Relaxed point defects in TeW3Sc2Li2O16 (P2)

Each is one defect in a periodic cell, named by the atoms that it adds and removes. Nearby atoms may have rearranged, and its site needn't be the most stable one. Unless it was free, the lattice is the bulk crystal's, which may come from another functional.

One O vacancy (Li8O63Sc8Te4W12), relaxed in r2SCAN:
95
Lattice="-9.5693 -5.7286 0.0057 19.1386 0 -0.0115 -0.1811 5.7286 9.9265" pbc="T T T"
W 4.812 -4.65 -0.003
Sc 2.37 -1.986 0.035
Sc 11.95 -1.96 0.001
Sc 7.225 -1.938 -0.003
Te 9.636 -4.718 0.055
O -3.611 -3.572 0.691
O 1.188 -3.536 0.726
O 5.993 -3.546 0.744
O 10.837 -3.53 0.831
O 15.443 -0.658 0.91
O 0.973 -0.576 0.914
O 5.82 -0.648 0.933
O 10.606 -0.559 0.939
O 3.779 0.592 1.507
O 8.534 0.623 1.534
O 13.386 0.572 1.501
O -1.286 -2.293 1.606
O 3.535 -2.11 1.744
O 13.145 -2.11 1.714
O 18.209 0.657 1.692
O 8.321 -2.057 1.786
Li -6.909 -3.763 2.341
Li 2.346 -4.131 2.371
W -0.301 -1.099 2.412
Li -2.43 -4.02 2.515
W 4.732 -0.99 2.475
W 9.525 -0.959 2.496
W 14.37 -1.003 2.455
Li 7.119 -3.917 2.595
O -3.64 -2.147 3.24
O 10.71 -2.068 3.244
O 1.091 -1.859 3.225
O 5.905 -2.088 3.26
O 5.66 0.606 3.437
O 10.498 0.646 3.419
O 15.285 0.571 3.421
O -1.305 -0.697 3.855
O 3.616 -0.613 4.011
O 13.255 -0.641 4
O 8.438 -0.518 4.061
O 13.078 2.132 4.184
O 3.43 2.164 4.231
O 8.26 2.224 4.207
O 17.779 2.376 4.25
Sc 2.312 -2.023 4.9
W 14.267 1.038 4.947
Te 0.003 1.27 4.906
Sc -2.484 -1.996 5.013
Sc -7.232 -1.872 5.004
Sc 7.035 -1.902 5.008
Te 9.463 1.034 4.967
W 4.655 1.065 4.96
O 5.843 2.176 5.689
O 10.694 2.217 5.684
O 15.443 2.165 5.677
O 1.117 2.448 5.836
O -3.818 -0.639 5.913
O 5.672 -0.596 5.884
O 10.498 -0.5 5.897
O 1.123 -0.696 5.964
O -0.986 0.667 6.412
O 3.653 0.606 6.497
O 13.255 0.557 6.455
O 8.44 0.679 6.524
O 3.487 3.607 6.702
O 13.005 3.598 6.662
O 8.268 3.709 6.717
O 17.774 3.726 6.756
W 4.567 -0.982 7.428
W -0.014 -0.949 7.365
Li -2.451 1.597 7.422
Li 11.791 1.739 7.369
Li 2.247 1.796 7.418
W -4.895 -1.011 7.463
W 9.427 -0.925 7.468
Li 7.08 1.712 7.562
O 15.353 3.62 8.122
O 5.863 3.606 8.21
O 1.049 3.714 8.213
O 10.59 3.629 8.261
O -3.971 0.581 8.383
O 0.873 0.633 8.375
O 5.597 0.589 8.402
O 10.42 0.675 8.394
O 3.569 5.074 8.998
O 13.111 5.091 8.985
O 8.372 5.195 9.003
O 17.921 5.212 9.042
O -1.405 2.189 9.109
O 3.422 2.183 9.208
O 12.963 2.165 9.173
O 8.201 2.199 9.293
Sc -2.62 3.699 9.784
W -4.989 1.043 9.9
Te -0.215 0.988 9.896
